Relaxed structures: I41/amd ScPO4(100) on Pbcn MgTe2O5(110)

2 cells of ScPO4(100) on 1 of MgTe2O5(110), with [001] along [001]; the film is strained by +2.5% and −2.4% in the plane and −0.3% along its normal. The learned potential PET-MAD placed the film on the substrate, for up to three pairs of terminations. DFT then relaxed up to 6 Å on each side of the interface, with the rest of the substrate held and the rest of the film rigid, and the same atoms of each slab alone.

The interface (16 Mg, 176 O, 24 P, 24 Sc and 32 Te atoms), relaxed in r2SCAN+rVV10:
272
Lattice="5.9394 0 0 0 12.8125 0 0 0 57.6" pbc="T T F"
O 4.38 5.747 6.924
O 4.528 12.153 6.926
O 5.033 2.162 6.961
O 3.872 8.57 6.96
Mg 4.424 3.891 7.525
Mg 4.486 10.297 7.526
Te 5.604 0.608 7.763
Te 3.306 7.014 7.765
O 2.667 3.514 8.327
O 0.304 9.923 8.329
O 5.152 4.279 9.347
O 3.75 10.682 9.345
O 4.622 0.672 9.468
O 4.297 7.09 9.465
Te 0.034 5.898 9.813
Te 2.935 12.303 9.813
Te 2.901 3.342 10.145
Te 0.069 9.751 10.146
O 1.518 1.948 10.367
O 1.449 8.354 10.369
O 1.851 4.83 10.652
O 1.12 11.24 10.65
O 5.618 5.855 11.647
O 3.293 12.257 11.646
Te 0.036 2.204 11.69
Te 2.933 8.611 11.689
O 0.307 0.555 12.509
O 2.661 6.961 12.508
Mg 1.485 5.295 12.629
Mg 1.485 11.702 12.629
O 1.09 3.225 12.883
O 1.88 9.631 12.883
O 4.059 1.948 13.049
O 4.85 8.354 13.049
Mg 4.455 6.284 13.303
Mg 4.455 12.69 13.303
O 3.265 4.608 13.461
O 5.644 11.014 13.461
Te 3.004 2.942 14.23
O 0.295 5.761 14.247
Te 5.905 9.349 14.23
O 2.674 12.167 14.247
O 4.85 0.397 15.323
O 4.059 6.804 15.323
O 4.455 3.219 15.581
O 4.455 9.625 15.581
Te 5.905 1.86 15.817
Te 3.004 8.267 15.817
Te 0.035 5.653 16.078
Te 2.935 12.06 16.078
O 1.485 4.295 16.314
O 1.485 10.701 16.314
O 1.88 0.71 16.572
O 1.09 7.117 16.572
O 5.644 1.753 17.648
O 3.265 8.159 17.648
Te 2.935 4.572 17.665
Te 0.035 10.978 17.665
O 2.674 2.906 18.434
O 0.295 9.312 18.434
Mg 1.485 1.23 18.592
Mg 1.485 7.636 18.592
O 1.88 5.566 18.847
O 1.09 11.972 18.847
O 4.85 4.289 19.012
O 4.059 10.695 19.012
Mg 4.455 2.218 19.266
Mg 4.455 8.625 19.266
O 3.265 0.542 19.424
O 5.644 6.949 19.424
O 0.295 1.695 20.21
Te 5.905 5.283 20.193
O 2.674 8.102 20.21
Te 3.004 11.69 20.193
O 4.059 2.738 21.286
O 4.85 9.145 21.286
O 4.455 5.56 21.544
O 4.455 11.966 21.544
Te 3.004 4.202 21.78
Te 5.905 10.608 21.78
Te 0.035 1.588 22.041
Te 2.935 7.994 22.041
O 1.485 0.23 22.278
O 1.485 6.636 22.278
O 1.09 3.051 22.535
O 1.88 9.457 22.535
Te 2.935 0.506 23.628
O 3.265 4.094 23.611
Te 0.035 6.913 23.628
O 5.644 10.5 23.611
O 0.295 5.247 24.397
O 2.674 11.653 24.397
Mg 1.485 3.571 24.556
Mg 1.485 9.977 24.556
O 1.88 1.501 24.81
O 1.09 7.907 24.81
O 4.85 0.224 24.975
O 4.059 6.63 24.975
Mg 4.433 4.537 25.18
Mg 4.486 10.954 25.21
O 5.63 2.874 25.324
O 3.293 9.312 25.333
Te 5.893 1.245 26.153
O 2.68 3.912 26.23
Te 3.056 7.671 26.173
O 0.364 10.416 26.317
O 4.865 5.026 27.083
O 4.137 11.475 27.194
O 4.546 7.938 27.41
O 4.409 1.517 27.469
Te 3.058 0.136 27.723
Te 5.911 6.473 27.697
Te 3.061 4.072 28.05
Te 5.788 10.392 28.112
O 2.007 5.554 28.377
O 1.532 2.639 28.548
O 1.455 9.003 28.645
O 0.79 11.889 28.706
O 5.258 6.178 29.37
O 3.361 12.735 29.503
Te 0.496 2.731 30.153
Te 2.458 8.772 30.237
Mg 1.727 12.25 30.44
O 1.402 4.162 31.006
O 1.32 1.304 31.061
Mg 0.067 5.915 31.054
O 1.888 10.362 31.1
O 1.369 7.547 31.165
O 4.518 4.361 31.929
O 4.43 10.576 31.94
O 4.851 1.216 31.964
O 4.829 7.365 32.004
O 2.841 12.742 32.933
O 0.466 11.854 32.968
P 3.855 1.105 33.091
Sc 2.375 4.26 33.111
O 0.438 5.483 33.134
P 5.383 10.686 33.101
Sc 0.809 1.088 33.169
O 2.856 2.278 33.206
P 5.35 4.294 33.206
O 2.861 6.28 33.23
P 3.901 7.415 33.205
O 2.936 8.628 33.2
Sc 2.505 10.676 33.172
O 0.401 3.126 33.311
Sc 0.932 7.574 33.281
O 0.446 9.527 33.29
O 4.781 0.987 34.338
O 4.425 10.8 34.326
O 4.358 4.328 34.362
O 4.868 7.45 34.403
O 1.406 1.042 35.239
O 1.9 4.311 35.242
O 1.92 10.733 35.245
O 1.436 7.495 35.277
P 2.378 1.079 36.43
Sc 5.334 1.081 36.421
O 3.369 2.26 36.413
O 5.865 3.111 36.416
P 0.921 4.289 36.426
Sc 3.879 4.288 36.445
O 5.862 5.462 36.434
O 3.397 8.678 36.447
O 5.878 9.527 36.406
P 0.932 10.705 36.425
Sc 3.914 10.712 36.423
O 5.867 11.873 36.44
O 3.396 6.323 36.47
P 2.411 7.499 36.461
Sc 5.369 7.494 36.463
O 3.384 12.725 36.46
O 1.415 1.088 37.624
O 1.888 4.29 37.624
O 1.415 7.494 37.624
O 1.888 10.697 37.624
O 4.857 1.086 38.52
O 4.385 4.292 38.52
O 4.857 7.492 38.52
O 4.385 10.698 38.52
Sc 0.917 1.088 39.707
P 3.887 1.087 39.707
O 2.898 2.264 39.707
O 0.406 3.114 39.707
Sc 2.386 4.291 39.707
P 5.356 4.291 39.707
O 0.406 5.468 39.708
O 2.896 6.318 39.708
Sc 0.917 7.494 39.707
P 3.887 7.494 39.707
O 2.898 8.671 39.707
O 0.406 9.521 39.707
Sc 2.386 10.697 39.707
P 5.356 10.697 39.707
O 0.406 11.874 39.708
O 2.896 12.725 39.708
O 4.858 1.087 40.894
O 4.385 4.291 40.894
O 4.858 7.494 40.894
O 4.385 10.697 40.894
O 1.416 1.089 41.79
O 1.888 4.289 41.79
O 1.416 7.495 41.79
O 1.888 10.696 41.79
P 2.387 1.088 42.977
Sc 5.355 1.087 42.978
O 3.376 2.264 42.978
O 5.865 3.115 42.978
P 0.917 4.29 42.977
Sc 3.887 4.291 42.978
O 5.868 5.468 42.977
O 3.376 6.317 42.977
P 2.387 7.494 42.977
Sc 5.355 7.494 42.978
O 3.376 8.671 42.978
O 5.865 9.521 42.978
P 0.917 10.697 42.977
Sc 3.887 10.697 42.978
O 5.868 11.874 42.977
O 3.376 12.724 42.977
O 1.415 1.088 44.164
O 1.888 4.29 44.164
O 1.415 7.494 44.164
O 1.888 10.697 44.164
O 4.857 1.086 45.06
O 4.385 4.292 45.06
O 4.857 7.492 45.06
O 4.385 10.698 45.06
P 3.891 1.087 46.246
O 2.901 2.263 46.246
O 0.403 3.116 46.247
P 5.351 4.291 46.247
O 0.402 5.467 46.249
O 2.9 6.319 46.249
P 3.891 7.493 46.246
O 2.901 8.669 46.246
O 0.403 9.522 46.247
P 5.351 10.697 46.247
O 0.402 11.873 46.249
O 2.9 12.725 46.249
Sc 0.945 1.089 46.258
Sc 2.361 4.292 46.258
Sc 0.945 7.495 46.258
Sc 2.361 10.698 46.258
O 4.874 1.089 47.431
O 4.367 4.289 47.431
O 4.874 7.495 47.431
O 4.367 10.695 47.431
O 1.48 1.089 48.317
O 1.823 4.289 48.317
O 1.48 7.495 48.317
O 1.823 10.695 48.317
Sc 5.473 1.087 49.434
Sc 3.769 4.29 49.437
Sc 5.473 7.494 49.434
Sc 3.769 10.696 49.437
P 2.389 1.088 49.6
O 3.43 2.245 49.615
O 5.811 3.133 49.616
P 0.913 4.29 49.599
O 5.812 5.447 49.612
O 3.43 6.337 49.612
P 2.389 7.494 49.6
O 3.43 8.651 49.615
O 5.811 9.54 49.616
P 0.913 10.696 49.599
O 5.812 11.853 49.612
O 3.43 12.744 49.612
O 1.345 1.086 50.685
O 1.957 4.291 50.683
O 1.345 7.492 50.685
O 1.957 10.697 50.683

The strained slab of I41/amd ScPO4(100) alone (96 O, 24 P and 24 Sc atoms), relaxed in r2SCAN+rVV10:
144
Lattice="5.9394 0 0 0 12.8125 0 0 0 32" pbc="T T F"
O 4.929 1.082 6.652
O 4.322 4.284 6.652
O 4.929 7.488 6.653
O 4.321 10.691 6.652
P 3.887 1.082 7.743
O 2.847 2.238 7.731
O 0.464 3.128 7.732
P 5.363 4.285 7.743
O 0.464 5.442 7.731
O 2.847 6.331 7.731
P 3.887 7.488 7.743
O 2.847 8.645 7.731
O 0.464 9.535 7.732
P 5.363 10.691 7.743
O 0.464 11.848 7.731
O 2.847 12.738 7.731
Sc 0.805 1.082 7.894
Sc 2.506 4.285 7.894
Sc 0.805 7.488 7.894
Sc 2.506 10.691 7.894
O 4.797 1.081 9.024
O 4.453 4.285 9.024
O 4.797 7.488 9.024
O 4.453 10.692 9.024
O 1.4 1.082 9.908
O 1.911 4.285 9.908
O 1.4 7.488 9.908
O 1.911 10.692 9.908
P 2.385 1.082 11.093
Sc 5.336 1.082 11.089
O 3.377 2.259 11.092
O 5.873 3.108 11.092
P 0.926 4.285 11.093
Sc 3.915 4.285 11.089
O 5.873 5.462 11.092
O 3.377 6.311 11.092
P 2.385 7.488 11.093
Sc 5.336 7.488 11.089
O 3.377 8.666 11.092
O 5.873 9.514 11.092
P 0.926 10.691 11.093
Sc 3.915 10.692 11.089
O 5.873 11.868 11.092
O 3.377 12.718 11.092
O 1.419 1.083 12.282
O 1.892 4.285 12.282
O 1.419 7.489 12.282
O 1.892 10.691 12.282
O 4.861 1.081 13.177
O 4.389 4.286 13.177
O 4.861 7.487 13.177
O 4.389 10.692 13.177
Sc 0.921 1.082 14.365
P 3.89 1.082 14.365
O 2.902 2.259 14.364
O 0.41 3.109 14.365
Sc 2.39 4.285 14.365
P 5.36 4.285 14.365
O 0.41 5.462 14.365
O 2.899 6.313 14.366
Sc 0.921 7.488 14.365
P 3.89 7.488 14.365
O 2.902 8.665 14.364
O 0.41 9.515 14.365
Sc 2.39 10.691 14.365
P 5.36 10.692 14.365
O 0.41 11.868 14.365
O 2.899 12.719 14.366
O 4.862 1.082 15.552
O 4.389 4.286 15.552
O 4.862 7.488 15.552
O 4.389 10.692 15.552
O 1.42 1.083 16.448
O 1.892 4.284 16.448
O 1.42 7.489 16.448
O 1.892 10.69 16.448
P 2.391 1.082 17.635
Sc 5.359 1.082 17.635
O 3.38 2.259 17.636
O 5.869 3.11 17.636
P 0.921 4.285 17.635
Sc 3.891 4.285 17.635
O 5.872 5.462 17.635
O 3.38 6.312 17.635
P 2.391 7.489 17.635
Sc 5.359 7.488 17.635
O 3.38 8.665 17.636
O 5.869 9.516 17.636
P 0.921 10.691 17.635
Sc 3.891 10.692 17.635
O 5.872 11.868 17.635
O 3.38 12.718 17.635
O 1.419 1.083 18.822
O 1.892 4.285 18.822
O 1.419 7.489 18.822
O 1.892 10.691 18.822
O 4.861 1.081 19.718
O 4.389 4.286 19.718
O 4.861 7.487 19.718
O 4.389 10.692 19.718
Sc 0.949 1.083 20.916
P 3.895 1.081 20.904
O 2.905 2.257 20.904
O 0.406 3.11 20.905
Sc 2.365 4.286 20.916
P 5.355 4.286 20.905
O 0.406 5.461 20.907
O 2.904 6.313 20.906
Sc 0.949 7.49 20.916
P 3.895 7.488 20.904
O 2.905 8.664 20.904
O 0.406 9.516 20.905
Sc 2.365 10.692 20.916
P 5.355 10.692 20.905
O 0.406 11.868 20.907
O 2.904 12.72 20.906
O 4.878 1.083 22.089
O 4.371 4.283 22.089
O 4.878 7.49 22.089
O 4.371 10.69 22.089
O 1.484 1.083 22.975
O 1.827 4.284 22.974
O 1.484 7.49 22.975
O 1.827 10.69 22.974
Sc 5.476 1.082 24.092
Sc 3.773 4.284 24.095
Sc 5.476 7.488 24.092
Sc 3.773 10.691 24.095
P 2.393 1.082 24.258
O 3.434 2.239 24.272
O 5.815 3.128 24.274
P 0.917 4.284 24.257
O 5.816 5.441 24.27
O 3.434 6.332 24.27
P 2.393 7.488 24.258
O 3.434 8.645 24.272
O 5.815 9.534 24.274
P 0.917 10.691 24.257
O 5.816 11.848 24.27
O 3.434 12.738 24.27
O 1.349 1.08 25.343
O 1.961 4.285 25.341
O 1.349 7.486 25.343
O 1.961 10.692 25.341
